Relaxed structures: Fd-3m ScNi2(100) on P63mc CdBr2(0001) [4H polytype]

3 cells of ScNi2(100) on 5 of CdBr2(0001), with [001] along [1-100]; the film is strained by +1.1% and −2.8% in the plane and +1.1% along its normal. The learned potential PET-MAD placed the film on the substrate, for up to three pairs of terminations. DFT then relaxed up to 6 Å on each side of the interface, with the rest of the substrate held and the rest of the film rigid, and the same atoms of each slab alone.

The interface (40 Br, 20 Cd, 42 Ni and 21 Sc atoms), relaxed in r2SCAN+rVV10:
123
Lattice="0 6.9108 0 -9.9749 -3.4554 0 0 0 50.4" pbc="T T F"
Br -5.985 -1.156 7.557
Br -7.98 2.3 7.557
Br -3.99 2.3 7.557
Br 0 2.299 7.557
Br -1.995 5.755 7.557
Cd -7.979 -2.307 9.118
Cd -9.974 1.148 9.118
Cd -5.984 1.148 9.118
Cd -1.994 1.148 9.118
Cd -3.989 4.603 9.118
Br -7.98 -0.004 10.679
Br -3.99 -0.004 10.679
Br -5.985 3.451 10.679
Br -1.995 3.451 10.679
Br 0 6.907 10.679
Br -7.98 -2.304 13.821
Br -5.985 1.152 13.821
Br -1.995 1.152 13.821
Br -3.99 4.607 13.821
Br 0 4.607 13.821
Cd -5.985 -1.152 15.392
Cd -7.98 2.304 15.392
Cd -3.99 2.304 15.392
Cd 0 2.304 15.392
Cd -1.995 5.759 15.392
Br -7.98 0 16.962
Br -3.99 0 16.962
Br 0 0 16.962
Br -5.985 3.455 16.962
Br -1.995 3.455 16.962
Br -5.985 -1.152 20.128
Br -7.98 2.304 20.128
Br -3.99 2.304 20.128
Br 0 2.304 20.128
Br -1.995 5.759 20.128
Cd -7.98 -2.304 21.698
Cd -5.985 1.152 21.698
Cd -1.995 1.152 21.698
Cd -3.99 4.607 21.698
Cd 0 4.607 21.698
Br -7.98 0 23.269
Br -3.99 0 23.269
Br 0 0 23.269
Br -5.985 3.455 23.269
Br -1.995 3.455 23.269
Br 0 4.653 26.349
Br -7.92 -2.259 26.37
Br -5.894 1.133 26.364
Br -2.039 1.129 26.358
Br -3.969 4.598 26.394
Cd -7.91 2.315 27.802
Cd -0.044 2.315 27.837
Cd -5.953 -1.148 27.937
Cd -3.95 2.331 27.975
Cd -1.961 5.757 27.957
Br -9.956 -3.344 29.639
Br -7.934 0.144 29.591
Br -3.986 -0.154 29.677
Br -5.932 3.413 29.72
Br -2.042 3.415 29.814
Sc -7.249 1.691 31.866
Sc -0.69 1.682 31.908
Sc -3.959 4.998 31.874
Ni -8.05 -2.659 32.788
Ni -6.539 -0.939 32.778
Ni -4.763 0.802 32.755
Ni -9.835 2.504 32.75
Ni -3.226 2.5 32.809
Ni -1.425 4.261 32.761
Sc -8.944 -0.05 33.692
Sc -2.325 -0.096 33.704
Sc -5.645 3.383 33.756
Ni -9.787 -2.644 34.389
Ni -4.813 -0.96 34.387
Ni -6.45 0.812 34.408
Ni -8.141 2.501 34.411
Ni -1.48 2.502 34.408
Ni -3.127 4.268 34.422
Sc -7.311 -1.788 35.343
Sc -3.962 1.653 35.334
Sc -0.645 5.109 35.315
Ni -9.802 -0.939 36.166
Ni -3.157 -0.934 36.17
Ni -8.115 0.796 36.168
Ni -1.464 0.795 36.165
Ni -6.483 2.516 36.181
Ni -4.793 4.255 36.176
Sc -5.633 -0.068 37.038
Sc -8.966 3.381 37.036
Sc -2.305 3.39 37.036
Ni -8.128 -0.933 37.888
Ni -9.79 0.794 37.888
Ni -3.14 0.794 37.888
Ni -4.803 2.522 37.888
Ni -6.465 4.25 37.888
Ni -1.478 5.978 37.888
Sc -7.298 1.658 38.759
Sc -0.648 1.658 38.759
Sc -3.973 5.113 38.759
Ni -8.123 -2.656 39.598
Ni -6.473 -0.941 39.6
Ni -4.798 0.8 39.598
Ni -9.797 2.515 39.6
Ni -3.148 2.515 39.6
Ni -1.473 4.255 39.598
Sc -8.959 -0.069 40.492
Sc -2.309 -0.069 40.492
Sc -5.634 3.387 40.492
Ni -9.791 -2.666 41.265
Ni -4.801 -0.928 41.266
Ni -6.466 0.79 41.265
Ni -8.126 2.527 41.266
Ni -1.476 2.527 41.266
Ni -3.141 4.245 41.265
Sc -7.298 -1.797 42.306
Sc -3.973 1.658 42.306
Sc -0.648 5.114 42.306
Ni -9.748 -0.911 42.858
Ni -3.098 -0.911 42.858
Ni -8.16 0.779 42.861
Ni -1.51 0.779 42.861
Ni -6.423 2.545 42.858
Ni -4.835 4.235 42.861

The strained slab of Fd-3m ScNi2(100) alone (42 Ni and 21 Sc atoms), relaxed in r2SCAN+rVV10:
63
Lattice="0 6.9108 0 -9.9749 -3.4554 0 0 0 24" pbc="T T F"
Sc -7.295 1.665 6.541
Sc -0.664 1.681 6.541
Sc -3.965 5.112 6.54
Ni -8.057 -2.649 7.347
Ni -6.541 -0.928 7.347
Ni -4.732 0.807 7.346
Ni -9.864 2.525 7.347
Ni -3.216 2.526 7.346
Ni -1.408 4.264 7.345
Sc -8.96 -0.06 8.288
Sc -2.311 -0.062 8.288
Sc -5.637 3.395 8.29
Ni -9.779 -2.632 8.988
Ni -4.819 -0.944 8.99
Ni -6.452 0.823 8.992
Ni -8.144 2.512 8.992
Ni -1.494 2.513 8.993
Ni -3.129 4.278 8.992
Sc -7.299 -1.787 9.921
Sc -3.973 1.667 9.921
Sc -0.648 5.123 9.922
Ni -9.804 -0.925 10.759
Ni -3.155 -0.925 10.759
Ni -8.117 0.805 10.758
Ni -1.467 0.805 10.758
Ni -6.48 2.53 10.759
Ni -4.793 4.26 10.759
Sc -5.636 -0.06 11.621
Sc -8.961 3.396 11.621
Sc -2.311 3.396 11.62
Ni -8.129 -0.923 12.475
Ni -9.791 0.804 12.475
Ni -3.142 0.804 12.475
Ni -4.804 2.532 12.475
Ni -6.466 4.26 12.475
Ni -1.479 5.988 12.475
Sc -7.299 1.668 13.346
Sc -0.649 1.668 13.346
Sc -3.974 5.123 13.346
Ni -8.124 -2.646 14.185
Ni -6.474 -0.931 14.186
Ni -4.799 0.81 14.185
Ni -9.799 2.525 14.186
Ni -3.149 2.525 14.186
Ni -1.474 4.265 14.185
Sc -8.96 -0.059 15.079
Sc -2.31 -0.059 15.079
Sc -5.635 3.397 15.079
Ni -9.792 -2.656 15.852
Ni -4.802 -0.918 15.853
Ni -6.467 0.8 15.852
Ni -8.127 2.537 15.853
Ni -1.477 2.537 15.853
Ni -3.142 4.255 15.852
Sc -7.299 -1.787 16.893
Sc -3.974 1.668 16.893
Sc -0.649 5.123 16.893
Ni -9.749 -0.901 17.444
Ni -3.099 -0.901 17.444
Ni -8.161 0.789 17.448
Ni -1.511 0.789 17.448
Ni -6.424 2.554 17.444
Ni -4.836 4.245 17.448

The interface (40 Br, 20 Cd, 42 Ni and 21 Sc atoms), relaxed in r2SCAN+rVV10:
123
Lattice="0 6.9108 0 -9.9749 -3.4554 0 0 0 50.4" pbc="T T F"
Br -5.985 -1.156 7.598
Br -7.98 2.3 7.598
Br -3.99 2.3 7.598
Br 0 2.299 7.598
Br -1.995 5.755 7.598
Cd -7.979 -2.307 9.158
Cd -9.974 1.148 9.158
Cd -5.984 1.148 9.158
Cd -1.994 1.148 9.158
Cd -3.989 4.603 9.158
Br -7.98 -0.004 10.719
Br -3.99 -0.004 10.719
Br -5.985 3.451 10.719
Br -1.995 3.451 10.719
Br 0 6.907 10.719
Br -7.98 -2.304 13.861
Br -5.985 1.152 13.861
Br -1.995 1.152 13.861
Br -3.99 4.607 13.861
Br 0 4.607 13.861
Cd -5.985 -1.152 15.432
Cd -7.98 2.304 15.432
Cd -3.99 2.304 15.432
Cd 0 2.304 15.432
Cd -1.995 5.759 15.432
Br -7.98 0 17.003
Br -3.99 0 17.003
Br 0 0 17.003
Br -5.985 3.455 17.003
Br -1.995 3.455 17.003
Br -5.985 -1.152 20.168
Br -7.98 2.304 20.168
Br -3.99 2.304 20.168
Br 0 2.304 20.168
Br -1.995 5.759 20.168
Cd -7.98 -2.304 21.739
Cd -5.985 1.152 21.739
Cd -1.995 1.152 21.739
Cd -3.99 4.607 21.739
Cd 0 4.607 21.739
Br -7.98 0 23.309
Br -3.99 0 23.309
Br 0 0 23.309
Br -5.985 3.455 23.309
Br -1.995 3.455 23.309
Br -1.963 1.138 26.314
Br -4.011 4.612 26.313
Br -9.94 1.125 26.42
Br -6.014 1.133 26.371
Br -7.977 -2.343 26.462
Cd -3.981 2.295 27.824
Cd -5.943 -1.173 27.935
Cd -1.995 5.755 27.855
Cd -7.962 2.272 27.989
Cd -0.034 2.27 27.974
Br -3.94 0.014 29.532
Br -7.922 -0.023 29.617
Br -2.063 3.447 29.55
Br -0.047 -0.002 29.678
Br -5.964 3.44 29.666
Ni -3.878 0.744 31.866
Ni -2.256 2.541 31.882
Ni -8.94 2.559 31.863
Ni -7.157 4.194 31.861
Ni -5.606 -0.956 31.977
Ni -0.53 4.254 31.954
Sc -8.048 -0.066 32.472
Sc -1.375 -0.021 32.453
Sc -4.755 3.314 32.465
Ni -8.821 -2.631 33.505
Ni -3.895 -0.936 33.55
Ni -5.515 0.809 33.544
Ni -7.271 2.482 33.512
Ni -0.597 2.502 33.539
Ni -2.229 4.237 33.547
Sc -6.378 -1.809 34.297
Sc -3.058 1.648 34.299
Sc -9.721 1.66 34.287
Ni -8.888 -0.931 35.195
Ni -7.206 0.779 35.198
Ni -0.541 0.77 35.181
Ni -5.577 2.533 35.188
Ni -3.886 4.241 35.203
Ni -2.232 5.972 35.202
Sc -4.723 -0.073 36.071
Sc -8.049 3.377 36.058
Sc -1.396 3.377 36.066
Ni -7.219 -0.943 36.92
Ni -8.876 0.789 36.919
Ni -2.218 0.795 36.914
Ni -3.899 2.509 36.917
Ni -5.552 4.243 36.923
Ni -0.566 5.971 36.921
Sc -9.709 -1.804 37.767
Sc -6.384 1.651 37.767
Sc -3.059 5.107 37.767
Ni -5.545 -0.941 38.645
Ni -3.899 0.786 38.644
Ni -8.87 2.515 38.645
Ni -2.22 2.515 38.645
Ni -7.224 4.242 38.644
Ni -0.574 4.242 38.644
Sc -8.046 -0.076 39.458
Sc -1.396 -0.076 39.458
Sc -4.721 3.38 39.458
Ni -8.889 -2.682 40.397
Ni -3.881 -0.926 40.399
Ni -5.564 0.773 40.397
Ni -7.206 2.53 40.399
Ni -0.556 2.53 40.399
Ni -2.239 4.229 40.397
Sc -6.385 -1.806 41.108
Sc -9.71 1.65 41.108
Sc -3.06 1.649 41.108
Ni -8.811 -0.942 42.043
Ni -7.282 0.782 42.04
Ni -0.632 0.782 42.04
Ni -5.486 2.514 42.043
Ni -3.957 4.237 42.04
Ni -2.161 5.969 42.043
Sc -4.724 -0.08 42.848
Sc -8.049 3.375 42.848
Sc -1.399 3.375 42.848

The strained slab of Fd-3m ScNi2(100) alone (42 Ni and 21 Sc atoms), relaxed in r2SCAN+rVV10:
63
Lattice="0 6.9108 0 -9.9749 -3.4554 0 0 0 24" pbc="T T F"
Ni -5.588 -0.951 6.534
Ni -3.861 0.791 6.535
Ni -8.913 2.505 6.534
Ni -2.263 2.505 6.534
Ni -7.186 4.247 6.535
Ni -0.536 4.247 6.535
Sc -8.051 -0.081 7.057
Sc -1.401 -0.081 7.057
Sc -4.726 3.374 7.057
Ni -8.874 -2.67 8.126
Ni -3.902 -0.946 8.126
Ni -5.549 0.785 8.126
Ni -7.227 2.509 8.126
Ni -0.577 2.509 8.126
Ni -2.224 4.241 8.126
Sc -6.388 -1.808 8.899
Sc -9.713 1.647 8.899
Sc -3.063 1.647 8.899
Ni -8.889 -0.948 9.796
Ni -7.213 0.786 9.796
Ni -0.563 0.786 9.796
Ni -5.564 2.508 9.796
Ni -3.888 4.242 9.796
Ni -2.239 5.963 9.796
Sc -4.725 -0.08 10.671
Sc -8.05 3.375 10.671
Sc -1.401 3.375 10.671
Ni -7.221 -0.943 11.517
Ni -8.88 0.782 11.517
Ni -2.23 0.782 11.517
Ni -3.896 2.513 11.517
Ni -5.555 4.237 11.517
Ni -0.571 5.968 11.517
Sc -9.713 -1.808 12.367
Sc -6.388 1.647 12.367
Sc -3.063 5.103 12.367
Ni -5.549 -0.945 13.244
Ni -3.903 0.782 13.243
Ni -8.874 2.511 13.244
Ni -2.224 2.511 13.244
Ni -7.228 4.238 13.243
Ni -0.578 4.238 13.243
Sc -8.05 -0.08 14.057
Sc -1.4 -0.08 14.057
Sc -4.725 3.376 14.057
Ni -8.893 -2.686 14.996
Ni -3.885 -0.93 14.998
Ni -5.568 0.77 14.996
Ni -7.21 2.526 14.998
Ni -0.56 2.526 14.998
Ni -2.243 4.225 14.996
Sc -6.389 -1.81 15.707
Sc -9.714 1.646 15.707
Sc -3.065 1.646 15.707
Ni -8.815 -0.946 16.642
Ni -7.286 0.778 16.639
Ni -0.636 0.778 16.639
Ni -5.49 2.51 16.642
Ni -3.961 4.233 16.639
Ni -2.165 5.965 16.642
Sc -4.728 -0.084 17.447
Sc -8.053 3.372 17.447
Sc -1.403 3.372 17.447

The interface (40 Br, 20 Cd, 42 Ni and 21 Sc atoms), relaxed in r2SCAN+rVV10:
123
Lattice="0 6.9108 0 -9.9749 -3.4554 0 0 0 50.4" pbc="T T F"
Br -5.985 -1.156 7.423
Br -7.98 2.3 7.423
Br -3.99 2.3 7.423
Br 0 2.299 7.423
Br -1.995 5.755 7.423
Cd -7.979 -2.307 8.984
Cd -9.974 1.148 8.984
Cd -5.984 1.148 8.984
Cd -1.994 1.148 8.984
Cd -3.989 4.603 8.984
Br -7.98 -0.004 10.545
Br -3.99 -0.004 10.545
Br -5.985 3.451 10.545
Br -1.995 3.451 10.545
Br 0 6.907 10.545
Br -7.98 -2.304 13.687
Br -5.985 1.152 13.687
Br -1.995 1.152 13.687
Br -3.99 4.607 13.687
Br 0 4.607 13.687
Cd -5.985 -1.152 15.258
Cd -7.98 2.304 15.258
Cd -3.99 2.304 15.258
Cd 0 2.304 15.258
Cd -1.995 5.759 15.258
Br -7.98 0 16.829
Br -3.99 0 16.829
Br 0 0 16.829
Br -5.985 3.455 16.829
Br -1.995 3.455 16.829
Br -5.985 -1.152 19.994
Br -7.98 2.304 19.994
Br -3.99 2.304 19.994
Br 0 2.304 19.994
Br -1.995 5.759 19.994
Cd -7.98 -2.304 21.564
Cd -5.985 1.152 21.564
Cd -1.995 1.152 21.564
Cd -3.99 4.607 21.564
Cd 0 4.607 21.564
Br -7.98 0 23.135
Br -3.99 0 23.135
Br 0 0 23.135
Br -5.985 3.455 23.135
Br -1.995 3.455 23.135
Br -5.995 1.17 26.146
Br -8.033 -2.338 26.157
Br -3.939 4.622 26.222
Br -0.033 4.557 26.239
Br -1.966 1.123 26.301
Cd -6.01 -1.139 27.71
Cd -8.005 2.273 27.7
Cd -4.022 2.294 27.734
Cd -9.922 -1.194 27.788
Cd -1.987 5.734 27.808
Br -6.043 3.391 29.376
Br -9.877 -3.412 29.504
Br -8.041 -0.027 29.465
Br -1.969 3.507 29.474
Br -3.963 0.062 29.607
Ni -9.178 0.026 31.637
Ni -2.63 0.018 31.645
Ni -5.934 3.529 31.666
Sc -8.447 -2.562 32.091
Sc -4.981 1.034 32.189
Sc -1.663 4.397 32.156
Ni -5.753 -1.589 33.146
Ni -0.865 0.111 33.145
Ni -9.075 1.853 33.131
Ni -2.397 1.867 33.13
Ni -7.443 0.187 33.163
Ni -4.157 3.599 33.169
Sc -9.944 -0.748 33.99
Sc -3.314 -0.747 33.985
Sc -6.663 2.744 34.009
Ni -7.423 -1.572 34.787
Ni -5.755 0.173 34.795
Ni -4.08 1.867 34.805
Ni -9.105 3.629 34.775
Ni -2.433 3.619 34.789
Ni -0.757 5.316 34.81
Sc -8.269 0.995 35.703
Sc -1.624 0.996 35.693
Sc -4.944 4.458 35.701
Ni -9.082 -1.581 36.532
Ni -4.109 0.149 36.547
Ni -5.752 1.882 36.535
Ni -7.436 3.607 36.54
Ni -0.784 3.603 36.549
Ni -2.429 5.329 36.534
Sc -6.589 -0.715 37.404
Sc -9.914 2.74 37.404
Sc -3.264 2.74 37.404
Ni -7.427 1.874 38.249
Ni -0.777 1.874 38.249
Ni -4.102 5.33 38.249
Ni -9.075 0.15 38.255
Ni -2.426 0.15 38.255
Ni -5.751 3.605 38.255
Sc -8.268 -2.428 39.105
Sc -4.944 1.027 39.105
Sc -1.619 4.483 39.105
Ni -5.762 -1.59 39.991
Ni -7.405 0.152 39.99
Ni -0.755 0.152 39.99
Ni -9.087 1.866 39.991
Ni -2.437 1.866 39.991
Ni -4.08 3.607 39.99
Sc -9.967 -0.683 40.771
Sc -3.317 -0.683 40.771
Sc -6.642 2.773 40.771
Ni -7.463 -1.583 41.655
Ni -5.727 0.148 41.689
Ni -4.138 1.872 41.655
Ni -9.052 3.604 41.689
Ni -2.402 3.603 41.689
Ni -0.813 5.327 41.655
Sc -8.338 1.058 42.551
Sc -1.688 1.058 42.551
Sc -5.013 4.513 42.551
Ni -9.374 -1.33 43.006
Ni -6.049 2.125 43.006
Ni -2.724 5.581 43.006

The strained slab of Fd-3m ScNi2(100) alone (42 Ni and 21 Sc atoms), relaxed in r2SCAN+rVV10:
63
Lattice="0 6.9108 0 -9.9749 -3.4554 0 0 0 25.6" pbc="T T F"
Ni -9.367 -0.081 7.178
Ni -2.716 -0.08 7.178
Ni -6.042 3.375 7.178
Sc -8.373 -2.513 7.606
Sc -5.045 0.946 7.607
Sc -1.72 4.4 7.607
Ni -5.734 -1.595 8.502
Ni -7.482 0.144 8.534
Ni -0.832 0.144 8.534
Ni -9.059 1.86 8.502
Ni -2.409 1.861 8.502
Ni -4.157 3.6 8.534
Sc -3.33 -0.755 9.419
Sc -6.655 2.7 9.419
Sc -0.005 2.7 9.419
Ni -7.42 -1.603 10.184
Ni -5.788 0.142 10.194
Ni -4.095 1.852 10.184
Ni -9.113 3.597 10.195
Ni -2.463 3.598 10.195
Ni -0.77 5.307 10.184
Sc -8.286 0.98 11.104
Sc -1.636 0.979 11.104
Sc -4.961 4.435 11.104
Ni -9.088 -1.59 11.934
Ni -4.122 0.139 11.947
Ni -5.763 1.866 11.934
Ni -7.447 3.595 11.947
Ni -0.797 3.595 11.947
Ni -2.438 5.321 11.934
Sc -6.601 -0.727 12.803
Sc -9.926 2.728 12.803
Sc -3.276 2.728 12.803
Ni -7.439 1.862 13.647
Ni -0.789 1.862 13.647
Ni -4.114 5.318 13.647
Ni -9.088 0.138 13.654
Ni -2.438 0.138 13.654
Ni -5.763 3.593 13.654
Sc -8.28 -2.44 14.504
Sc -4.956 1.016 14.504
Sc -1.631 4.471 14.504
Ni -5.774 -1.602 15.39
Ni -7.417 0.14 15.388
Ni -0.767 0.14 15.388
Ni -9.099 1.854 15.39
Ni -2.449 1.854 15.39
Ni -4.092 3.595 15.388
Sc -3.329 -0.695 16.17
Sc -6.654 2.761 16.17
Sc -0.004 2.761 16.17
Ni -7.475 -1.595 17.053
Ni -5.739 0.136 17.087
Ni -4.15 1.86 17.053
Ni -9.064 3.592 17.087
Ni -2.414 3.592 17.087
Ni -0.825 5.315 17.053
Sc -8.35 1.046 17.949
Sc -1.7 1.046 17.949
Sc -5.025 4.501 17.949
Ni -9.386 -1.342 18.405
Ni -6.061 2.113 18.405
Ni -2.736 5.569 18.405
